Relaxed surfaces of Pd3CuAl (Cmcm)

Miller indices refer to the conventional cell with roughly a = 4.1 Å, b = 16.6 Å, c = 4.1 Å. A slab's termination, or an adsorbate's site, needn't be the most stable one. Unless it was free, the lattice is the bulk crystal's, which may come from another functional.

A (151) slab (8 Al, 8 Cu and 24 Pd atoms), relaxed in RPBE:
40
Lattice="5.908 0 0 1.4814 11.1685 0 0 0 21.1433" pbc="T T F"
Cu 3.706 3.495 7.148
Pd 2.19 5.622 7.244
Pd 5.208 5.618 7.234
Cu 5.173 10.277 7.206
Pd 2.204 1.296 7.276
Pd 5.186 1.287 7.274
Al 0.732 3.508 7.299
Pd 3.706 8.12 7.347
Pd 6.641 8.123 7.346
Al 2.227 10.249 7.366
Pd 2.244 3.643 9.338
Cu 0.743 1.502 9.413
Al 3.694 1.529 9.404
Pd 5.156 3.657 9.369
Al 5.177 8.218 9.465
Cu 2.22 8.257 9.455
Pd 3.725 10.455 9.479
Pd 6.628 10.462 9.479
Pd 3.694 6.12 9.601
Pd 6.653 6.123 9.615
Pd 2.221 1.693 11.542
Pd 5.17 1.69 11.528
Al 2.221 6.284 11.74
Cu 5.172 6.312 11.73
Pd 3.671 8.527 11.665
Pd 6.677 8.52 11.664
Cu 5.176 10.724 11.689
Al 2.219 10.763 11.678
Pd 0.759 4.156 11.774
Pd 3.671 4.17 11.805
Al 5.183 4.305 13.844
Al 5.17 8.732 13.777
Pd 3.69 10.862 13.796
Pd 6.663 10.859 13.798
Pd 0.707 2.195 13.909
Pd 3.725 2.192 13.899
Pd 3.711 6.517 13.868
Pd 6.637 6.527 13.869
Cu 2.223 8.705 13.937
Cu 2.209 4.319 13.996

A (151) slab with H added as an adsorbate (16 Al, 16 Cu, 1 H and 48 Pd atoms), relaxed in RPBE with the first 40 atoms held:
81
Lattice="-11.8161 0 0 4.4267 -11.1685 0 0 0 21.1433" pbc="T T F"
Cu -3.684 -7.674 5.898
Cu 2.224 -7.674 5.898
Pd -5.185 -9.873 6.026
Pd -2.203 -9.882 6.024
Pd 0.723 -9.873 6.026
Pd 3.705 -9.882 6.024
Al -6.657 -7.661 6.049
Al -0.749 -7.661 6.049
Pd -8.09 -5.551 5.984
Pd -2.182 -5.551 5.984
Pd -5.2 -5.547 5.994
Pd 0.708 -5.547 5.994
Cu -8.125 -0.892 5.956
Cu -2.217 -0.892 5.956
Pd -9.591 -3.049 6.097
Pd -6.656 -3.046 6.096
Pd -3.683 -3.049 6.097
Pd -0.748 -3.046 6.096
Al -11.071 -0.919 6.116
Al -5.163 -0.919 6.116
Pd -8.141 -7.511 8.119
Pd -5.146 -7.526 8.088
Pd -2.233 -7.511 8.119
Pd 0.762 -7.526 8.088
Cu -6.646 -9.667 8.163
Cu -0.738 -9.667 8.163
Al -3.696 -9.64 8.154
Al 2.212 -9.64 8.154
Al -8.12 -2.95 8.215
Al -2.212 -2.95 8.215
Cu -5.169 -2.911 8.205
Cu 0.739 -2.911 8.205
Pd -9.572 -0.713 8.229
Pd -6.67 -0.707 8.229
Pd -3.664 -0.713 8.229
Pd -0.762 -0.707 8.229
Pd -9.603 -5.049 8.351
Pd -6.644 -5.045 8.365
Pd -3.695 -5.049 8.351
Pd -0.736 -5.045 8.365
Pd -5.162 -9.51 10.292
Pd -2.218 -9.519 10.275
Pd 0.737 -9.512 10.292
Pd 3.688 -9.524 10.268
Pd -9.617 -2.685 10.414
Pd -6.621 -2.695 10.412
Pd -3.719 -2.682 10.412
Pd -0.707 -2.669 10.435
Cu -8.116 -0.484 10.441
Cu -2.22 -0.484 10.437
Al -11.059 -0.442 10.422
Al -5.172 -0.445 10.432
Pd -6.623 -7.058 10.524
Pd -0.716 -7.058 10.53
Cu -8.122 -4.904 10.479
Al -5.163 -4.929 10.487
Cu -2.21 -4.896 10.481
Al 0.738 -4.922 10.488
Pd -3.711 -7.04 10.563
Pd 2.189 -7.039 10.558
Al -8.118 -2.507 12.537
Al -2.237 -2.521 12.539
Pd -9.587 -0.381 12.55
Pd -3.709 -0.384 12.547
Pd -3.658 -9.043 12.644
Al -8.11 -6.927 12.59
Al -2.198 -6.922 12.607
Pd -9.58 -4.726 12.619
Pd -6.653 -4.714 12.621
Pd -3.677 -4.72 12.622
Pd -0.745 -4.707 12.628
Pd -6.627 -0.376 12.557
Pd -0.718 -0.414 12.552
Pd -6.686 -9.059 12.689
Pd 2.252 -9.068 12.674
Pd -0.77 -9.038 12.657
Cu -5.176 -6.924 12.745
Cu -5.169 -2.537 12.698
Cu 0.768 -2.543 12.697
Cu 0.735 -6.922 12.75
H 3.696 -9.902 13.424

A (151) slab with H added as an adsorbate (16 Al, 16 Cu, 1 H and 48 Pd atoms), relaxed in RPBE with the first 40 atoms held:
81
Lattice="-11.8161 0 0 4.4267 -11.1685 0 0 0 21.1433" pbc="T T F"
Cu -3.684 -7.674 5.898
Cu 2.224 -7.674 5.898
Pd -5.185 -9.873 6.026
Pd -2.203 -9.882 6.024
Pd 0.723 -9.873 6.026
Pd 3.705 -9.882 6.024
Al -6.657 -7.661 6.049
Al -0.749 -7.661 6.049
Pd -8.09 -5.551 5.984
Pd -2.182 -5.551 5.984
Pd -5.2 -5.547 5.994
Pd 0.708 -5.547 5.994
Cu -8.125 -0.892 5.956
Cu -2.217 -0.892 5.956
Pd -9.591 -3.049 6.097
Pd -6.656 -3.046 6.096
Pd -3.683 -3.049 6.097
Pd -0.748 -3.046 6.096
Al -11.071 -0.919 6.116
Al -5.163 -0.919 6.116
Pd -8.141 -7.511 8.119
Pd -5.146 -7.526 8.088
Pd -2.233 -7.511 8.119
Pd 0.762 -7.526 8.088
Cu -6.646 -9.667 8.163
Cu -0.738 -9.667 8.163
Al -3.696 -9.64 8.154
Al 2.212 -9.64 8.154
Al -8.12 -2.95 8.215
Al -2.212 -2.95 8.215
Cu -5.169 -2.911 8.205
Cu 0.739 -2.911 8.205
Pd -9.572 -0.713 8.229
Pd -6.67 -0.707 8.229
Pd -3.664 -0.713 8.229
Pd -0.762 -0.707 8.229
Pd -9.603 -5.049 8.351
Pd -6.644 -5.045 8.365
Pd -3.695 -5.049 8.351
Pd -0.736 -5.045 8.365
Pd -5.164 -9.52 10.29
Pd -2.223 -9.517 10.268
Pd 0.75 -9.516 10.278
Pd 3.69 -9.522 10.277
Pd -9.627 -2.68 10.413
Pd -6.618 -2.683 10.419
Pd -3.714 -2.676 10.42
Pd -0.707 -2.693 10.412
Cu -8.116 -0.486 10.448
Al -11.079 -0.445 10.434
Al -5.167 -0.447 10.413
Pd -6.627 -7.059 10.526
Pd -0.723 -7.064 10.537
Cu -8.122 -4.897 10.481
Al -5.168 -4.925 10.493
Cu -2.216 -4.899 10.481
Al 0.744 -4.93 10.492
Cu -2.211 -0.486 10.452
Pd -3.715 -7.039 10.555
Pd 2.195 -7.039 10.557
Al -8.134 -2.494 12.535
Al -2.208 -2.493 12.536
Pd -3.664 -9.02 12.642
Pd 2.257 -9.022 12.644
Al -8.106 -6.912 12.604
Al -2.214 -6.904 12.606
Pd -9.582 -4.7 12.623
Pd -6.658 -4.695 12.626
Pd -3.677 -4.707 12.624
Pd -0.748 -4.692 12.623
Pd -9.601 -0.36 12.551
Pd -6.613 -0.364 12.565
Pd -3.717 -0.354 12.563
Pd -0.725 -0.363 12.559
Pd -6.674 -9.03 12.659
Pd -0.749 -9.026 12.675
Cu 0.737 -6.893 12.747
Cu -5.16 -2.529 12.697
Cu 0.746 -2.516 12.699
Cu -5.181 -6.901 12.753
H -0.754 -10.694 13.448

A (151) slab with H added as an adsorbate (16 Al, 16 Cu, 1 H and 48 Pd atoms), relaxed in RPBE with the first 40 atoms held:
81
Lattice="-11.8161 0 0 4.4267 -11.1685 0 0 0 21.1433" pbc="T T F"
Cu -3.684 -7.674 5.898
Cu 2.224 -7.674 5.898
Pd -5.185 -9.873 6.026
Pd -2.203 -9.882 6.024
Pd 0.723 -9.873 6.026
Pd 3.705 -9.882 6.024
Al -6.657 -7.661 6.049
Al -0.749 -7.661 6.049
Pd -8.09 -5.551 5.984
Pd -2.182 -5.551 5.984
Pd -5.2 -5.547 5.994
Pd 0.708 -5.547 5.994
Cu -8.125 -0.892 5.956
Cu -2.217 -0.892 5.956
Pd -9.591 -3.049 6.097
Pd -6.656 -3.046 6.096
Pd -3.683 -3.049 6.097
Pd -0.748 -3.046 6.096
Al -11.071 -0.919 6.116
Al -5.163 -0.919 6.116
Pd -8.141 -7.511 8.119
Pd -5.146 -7.526 8.088
Pd -2.233 -7.511 8.119
Pd 0.762 -7.526 8.088
Cu -6.646 -9.667 8.163
Cu -0.738 -9.667 8.163
Al -3.696 -9.64 8.154
Al 2.212 -9.64 8.154
Al -8.12 -2.95 8.215
Al -2.212 -2.95 8.215
Cu -5.169 -2.911 8.205
Cu 0.739 -2.911 8.205
Pd -9.572 -0.713 8.229
Pd -6.67 -0.707 8.229
Pd -3.664 -0.713 8.229
Pd -0.762 -0.707 8.229
Pd -9.603 -5.049 8.351
Pd -6.644 -5.045 8.365
Pd -3.695 -5.049 8.351
Pd -0.736 -5.045 8.365
Pd -5.165 -9.488 10.284
Pd -2.215 -9.475 10.28
Pd 0.744 -9.476 10.291
Pd 3.69 -9.478 10.28
Pd -6.619 -2.657 10.41
Pd -0.711 -2.658 10.408
Pd -9.622 -2.643 10.414
Pd -3.711 -2.645 10.411
Al -11.082 -0.413 10.432
Cu -8.111 -0.449 10.438
Al -5.166 -0.409 10.436
Cu -2.208 -0.446 10.438
Pd -6.616 -7.028 10.519
Pd -0.719 -7.011 10.525
Cu -8.106 -4.861 10.494
Al -5.164 -4.886 10.489
Cu -2.23 -4.862 10.492
Al 0.747 -4.887 10.493
Pd -3.726 -7.011 10.553
Pd 2.201 -6.996 10.559
Al -8.117 -2.409 12.53
Al -2.216 -2.41 12.528
Pd -9.601 -0.292 12.549
Pd -6.661 -8.958 12.647
Pd -3.671 -8.965 12.637
Al -8.096 -6.845 12.6
Al -2.209 -6.846 12.595
Pd -9.57 -4.629 12.62
Pd -0.756 -4.621 12.62
Pd -6.626 -0.281 12.553
Pd -3.689 -0.277 12.551
Pd -0.72 -0.29 12.555
Pd 2.253 -8.951 12.652
Pd -0.768 -8.945 12.663
Pd -6.634 -4.615 12.669
Pd -3.692 -4.628 12.663
Cu -5.157 -2.427 12.691
Cu 0.745 -2.447 12.689
Cu -5.174 -6.811 12.826
Cu 0.736 -6.822 12.751
H -5.158 -5.206 13.648

A (151) slab with S added as an adsorbate (16 Al, 16 Cu, 48 Pd and 1 S atoms), relaxed in RPBE with the first 40 atoms held:
81
Lattice="-11.8161 0 0 4.4267 -11.1685 0 0 0 21.1433" pbc="T T F"
Cu -3.684 -7.674 5.898
Cu 2.224 -7.674 5.898
Pd -5.185 -9.873 6.026
Pd -2.203 -9.882 6.024
Pd 0.723 -9.873 6.026
Pd 3.705 -9.882 6.024
Al -6.657 -7.661 6.049
Al -0.749 -7.661 6.049
Pd -8.09 -5.551 5.984
Pd -2.182 -5.551 5.984
Pd -5.2 -5.547 5.994
Pd 0.708 -5.547 5.994
Cu -8.125 -0.892 5.956
Cu -2.217 -0.892 5.956
Pd -9.591 -3.049 6.097
Pd -6.656 -3.046 6.096
Pd -3.683 -3.049 6.097
Pd -0.748 -3.046 6.096
Al -11.071 -0.919 6.116
Al -5.163 -0.919 6.116
Pd -8.141 -7.511 8.119
Pd -5.146 -7.526 8.088
Pd -2.233 -7.511 8.119
Pd 0.762 -7.526 8.088
Cu -6.646 -9.667 8.163
Cu -0.738 -9.667 8.163
Al -3.696 -9.64 8.154
Al 2.212 -9.64 8.154
Al -8.12 -2.95 8.215
Al -2.212 -2.95 8.215
Cu -5.169 -2.911 8.205
Cu 0.739 -2.911 8.205
Pd -9.572 -0.713 8.229
Pd -6.67 -0.707 8.229
Pd -3.664 -0.713 8.229
Pd -0.762 -0.707 8.229
Pd -9.603 -5.049 8.351
Pd -6.644 -5.045 8.365
Pd -3.695 -5.049 8.351
Pd -0.736 -5.045 8.365
Pd -5.164 -9.476 10.289
Pd -2.222 -9.486 10.274
Pd 0.731 -9.518 10.308
Pd 3.688 -9.492 10.269
Pd -9.621 -2.654 10.396
Pd -6.613 -2.661 10.414
Pd -3.689 -2.656 10.419
Pd -0.71 -2.664 10.41
Cu -8.124 -0.455 10.425
Al -11.061 -0.414 10.411
Pd -6.633 -7.013 10.531
Pd -0.715 -7.029 10.529
Cu -8.134 -4.869 10.469
Al -5.157 -4.871 10.515
Cu -2.221 -4.865 10.49
Al 0.752 -4.903 10.469
Cu -2.217 -0.464 10.466
Al -5.17 -0.436 10.458
Pd -3.724 -6.983 10.571
Pd 2.191 -7.021 10.551
Al -8.133 -2.454 12.509
Pd -9.597 -0.317 12.544
Pd -6.684 -0.284 12.537
Pd -0.657 -0.282 12.517
Pd 2.256 -9.01 12.64
Al -8.131 -6.901 12.604
Al -2.209 -6.873 12.596
Pd -9.592 -4.674 12.611
Pd -6.699 -4.705 12.606
Pd -0.7 -4.695 12.587
Al -2.057 -2.447 12.568
Pd -3.727 -0.316 12.606
Pd -6.661 -8.974 12.662
Pd -3.673 -8.978 12.654
Pd -0.787 -8.979 12.663
Pd -3.656 -4.664 12.689
Cu -5.31 -2.496 12.712
Cu 0.758 -2.477 12.68
Cu 0.751 -6.892 12.755
Cu -5.175 -6.85 12.755
S -3.657 -2.382 14.201

A (151) slab with S added as an adsorbate (16 Al, 16 Cu, 48 Pd and 1 S atoms), relaxed in RPBE with the first 40 atoms held:
81
Lattice="-11.8161 0 0 4.4267 -11.1685 0 0 0 21.1433" pbc="T T F"
Cu -3.684 -7.674 5.898
Cu 2.224 -7.674 5.898
Pd -5.185 -9.873 6.026
Pd -2.203 -9.882 6.024
Pd 0.723 -9.873 6.026
Pd 3.705 -9.882 6.024
Al -6.657 -7.661 6.049
Al -0.749 -7.661 6.049
Pd -8.09 -5.551 5.984
Pd -2.182 -5.551 5.984
Pd -5.2 -5.547 5.994
Pd 0.708 -5.547 5.994
Cu -8.125 -0.892 5.956
Cu -2.217 -0.892 5.956
Pd -9.591 -3.049 6.097
Pd -6.656 -3.046 6.096
Pd -3.683 -3.049 6.097
Pd -0.748 -3.046 6.096
Al -11.071 -0.919 6.116
Al -5.163 -0.919 6.116
Pd -8.141 -7.511 8.119
Pd -5.146 -7.526 8.088
Pd -2.233 -7.511 8.119
Pd 0.762 -7.526 8.088
Cu -6.646 -9.667 8.163
Cu -0.738 -9.667 8.163
Al -3.696 -9.64 8.154
Al 2.212 -9.64 8.154
Al -8.12 -2.95 8.215
Al -2.212 -2.95 8.215
Cu -5.169 -2.911 8.205
Cu 0.739 -2.911 8.205
Pd -9.572 -0.713 8.229
Pd -6.67 -0.707 8.229
Pd -3.664 -0.713 8.229
Pd -0.762 -0.707 8.229
Pd -9.603 -5.049 8.351
Pd -6.644 -5.045 8.365
Pd -3.695 -5.049 8.351
Pd -0.736 -5.045 8.365
Pd -5.166 -9.49 10.278
Pd -2.212 -9.48 10.287
Pd 0.745 -9.481 10.284
Pd 3.695 -9.479 10.275
Pd -9.616 -2.652 10.401
Pd -6.617 -2.66 10.404
Pd -0.707 -2.673 10.42
Pd -3.71 -2.648 10.402
Cu -8.113 -0.45 10.437
Al -11.076 -0.418 10.427
Al -5.169 -0.409 10.439
Cu -2.203 -0.448 10.436
Pd -6.625 -7.023 10.519
Pd -0.729 -7.027 10.539
Cu -8.122 -4.872 10.478
Al -5.165 -4.893 10.485
Cu -2.196 -4.868 10.488
Al 0.726 -4.894 10.503
Pd -3.7 -6.999 10.576
Pd 2.17 -7.001 10.582
Al -8.114 -2.418 12.521
Al -2.219 -2.395 12.508
Pd -9.596 -0.292 12.545
Pd -3.69 -0.304 12.547
Pd -0.708 -0.29 12.546
Pd -3.694 -9.016 12.64
Pd 2.274 -8.991 12.639
Al -8.097 -6.863 12.592
Pd -9.558 -4.617 12.609
Pd -6.651 -4.639 12.623
Pd -3.695 -4.627 12.589
Pd -6.629 -0.306 12.555
Pd -6.661 -8.964 12.66
Pd -0.739 -9.012 12.666
Al -2.272 -6.924 12.67
Pd -0.753 -4.523 12.679
Cu -5.167 -2.449 12.683
Cu 0.78 -2.427 12.669
Cu -5.169 -6.845 12.752
Cu 0.796 -6.84 12.831
S -0.795 -6.325 14.33

A (151) slab with S added as an adsorbate (16 Al, 16 Cu, 48 Pd and 1 S atoms), relaxed in RPBE with the first 40 atoms held:
81
Lattice="-11.8161 0 0 4.4267 -11.1685 0 0 0 21.1433" pbc="T T F"
Cu -3.684 -7.674 5.898
Cu 2.224 -7.674 5.898
Pd -5.185 -9.873 6.026
Pd -2.203 -9.882 6.024
Pd 0.723 -9.873 6.026
Pd 3.705 -9.882 6.024
Al -6.657 -7.661 6.049
Al -0.749 -7.661 6.049
Pd -8.09 -5.551 5.984
Pd -2.182 -5.551 5.984
Pd -5.2 -5.547 5.994
Pd 0.708 -5.547 5.994
Cu -8.125 -0.892 5.956
Cu -2.217 -0.892 5.956
Pd -9.591 -3.049 6.097
Pd -6.656 -3.046 6.096
Pd -3.683 -3.049 6.097
Pd -0.748 -3.046 6.096
Al -11.071 -0.919 6.116
Al -5.163 -0.919 6.116
Pd -8.141 -7.511 8.119
Pd -5.146 -7.526 8.088
Pd -2.233 -7.511 8.119
Pd 0.762 -7.526 8.088
Cu -6.646 -9.667 8.163
Cu -0.738 -9.667 8.163
Al -3.696 -9.64 8.154
Al 2.212 -9.64 8.154
Al -8.12 -2.95 8.215
Al -2.212 -2.95 8.215
Cu -5.169 -2.911 8.205
Cu 0.739 -2.911 8.205
Pd -9.572 -0.713 8.229
Pd -6.67 -0.707 8.229
Pd -3.664 -0.713 8.229
Pd -0.762 -0.707 8.229
Pd -9.603 -5.049 8.351
Pd -6.644 -5.045 8.365
Pd -3.695 -5.049 8.351
Pd -0.736 -5.045 8.365
Pd -5.157 -9.508 10.287
Pd -2.208 -9.51 10.288
Pd 0.737 -9.512 10.294
Pd 3.681 -9.517 10.274
Pd -9.623 -2.665 10.414
Pd -6.625 -2.674 10.407
Pd -3.711 -2.67 10.408
Pd -0.707 -2.68 10.41
Al -5.167 -0.454 10.433
Al -11.075 -0.433 10.419
Pd -6.631 -7.051 10.515
Pd -3.714 -7.026 10.544
Pd -0.721 -7.042 10.536
Pd 2.197 -7.026 10.545
Cu -8.121 -4.887 10.478
Al -5.172 -4.912 10.49
Cu -2.216 -4.886 10.481
Al 0.749 -4.912 10.494
Cu -8.103 -0.475 10.451
Cu -2.226 -0.483 10.454
Al -8.121 -2.462 12.531
Al -2.213 -2.473 12.528
Pd -9.617 -0.337 12.534
Pd -0.71 -0.342 12.537
Al -8.099 -6.879 12.594
Al -2.243 -6.857 12.598
Pd -9.567 -4.659 12.619
Pd -6.652 -4.661 12.618
Pd -3.688 -4.669 12.615
Pd -0.753 -4.666 12.619
Pd -6.649 -0.334 12.607
Pd -3.678 -0.331 12.61
Pd -6.666 -9.001 12.65
Pd -3.687 -8.989 12.657
Pd 2.283 -8.983 12.656
Pd -0.751 -8.905 12.712
Cu -5.185 -6.866 12.736
Cu 0.773 -6.836 12.739
Cu -5.165 -2.494 12.684
Cu 0.744 -2.497 12.693
S -0.746 -10.653 14.241
